Relaxed structures from a DFT study of the reaction Al(CH3)3* → Al(CH3)2* + CH3* on Rh(111) precovered with 7.0 CH3 per nm²

They can include metastable forms and reference structures, such as a clean host or a free molecule. Learned potentials proposed many of the starting structures, and made any amorphous part.

A slab (C7H21Rh64), relaxed in rev-vdW-DF2 with the first 32 atoms held:
92
Lattice="10.7803 0 0 -5.3901 9.336 0 0 0 25" pbc="T T F"
Rh 0 1.556 6
Rh 2.695 1.556 6
Rh 5.39 1.556 6
Rh 8.085 1.556 6
Rh -1.347 3.89 6
Rh 1.347 3.89 6
Rh 4.043 3.89 6
Rh 6.738 3.89 6
Rh -2.695 6.224 6
Rh 0 6.224 6
Rh 2.695 6.224 6
Rh 5.39 6.224 6
Rh -4.043 8.558 6
Rh -1.348 8.558 6
Rh 1.348 8.558 6
Rh 4.043 8.558 6
Rh 1.347 0.778 8.2
Rh 4.043 0.778 8.2
Rh 6.738 0.778 8.2
Rh 9.433 0.778 8.2
Rh 0 3.112 8.2
Rh 2.695 3.112 8.2
Rh 5.39 3.112 8.2
Rh 8.085 3.112 8.2
Rh -1.347 5.446 8.2
Rh 1.347 5.446 8.2
Rh 4.043 5.446 8.2
Rh 6.738 5.446 8.2
Rh -2.695 7.78 8.2
Rh 0 7.78 8.2
Rh 2.695 7.78 8.2
Rh 5.39 7.78 8.2
Rh 2.707 0.01 10.375
Rh 5.393 0.013 10.373
Rh -1.35 2.347 10.37
Rh 1.34 2.337 10.38
Rh 4.047 2.34 10.372
Rh 6.737 2.34 10.377
Rh -2.688 4.665 10.373
Rh 0.003 4.67 10.395
Rh 2.689 4.685 10.379
Rh 5.378 4.672 10.371
Rh -1.343 7.001 10.371
Rh 1.354 7.003 10.377
Rh 4.039 7.001 10.39
Rh 6.734 7.002 10.352
Rh 2.693 9.332 10.378
Rh 5.38 9.334 10.36
Rh 8.061 1.583 12.491
Rh 1.338 3.907 12.549
Rh 4.03 3.892 12.537
Rh 6.737 3.897 12.536
Rh -2.705 6.23 12.542
Rh -0.005 6.217 12.546
Rh 5.382 6.247 12.549
Rh -4.013 8.57 12.496
Rh -0.006 1.533 12.554
Rh 2.701 1.545 12.559
Rh -1.362 8.573 12.556
Rh 1.346 8.571 12.55
Rh 4.057 8.592 12.585
Rh 5.423 1.583 12.655
Rh -1.327 3.882 12.659
Rh 2.723 6.263 12.658
C 2.652 3.078 14.202
C 6.722 5.53 14.21
C -0.082 7.766 14.204
C 9.931 0.23 14.408
H -0.183 1.144 14.515
H 2.635 2.04 14.629
H 1.761 3.603 14.628
H 3.546 3.58 14.642
H -3.17 6.072 14.627
H 5.829 6.058 14.63
H -0.077 6.728 14.624
H -0.99 8.264 14.634
H 0.8 8.288 14.643
C 5.62 1.68 14.733
C -1.288 3.802 14.745
H 6.74 4.512 14.66
C 2.823 6.325 14.746
H 8.994 0.498 14.923
H 5.078 8.777 14.961
H 6.585 1.254 15.051
H 5.56 2.717 15.093
H 8.653 3.18 15.092
H -0.349 3.365 15.113
H 1.922 5.832 15.141
H 3.711 5.789 15.11
H 2.861 7.363 15.104
H 4.798 1.099 15.179
H -1.391 4.817 15.156
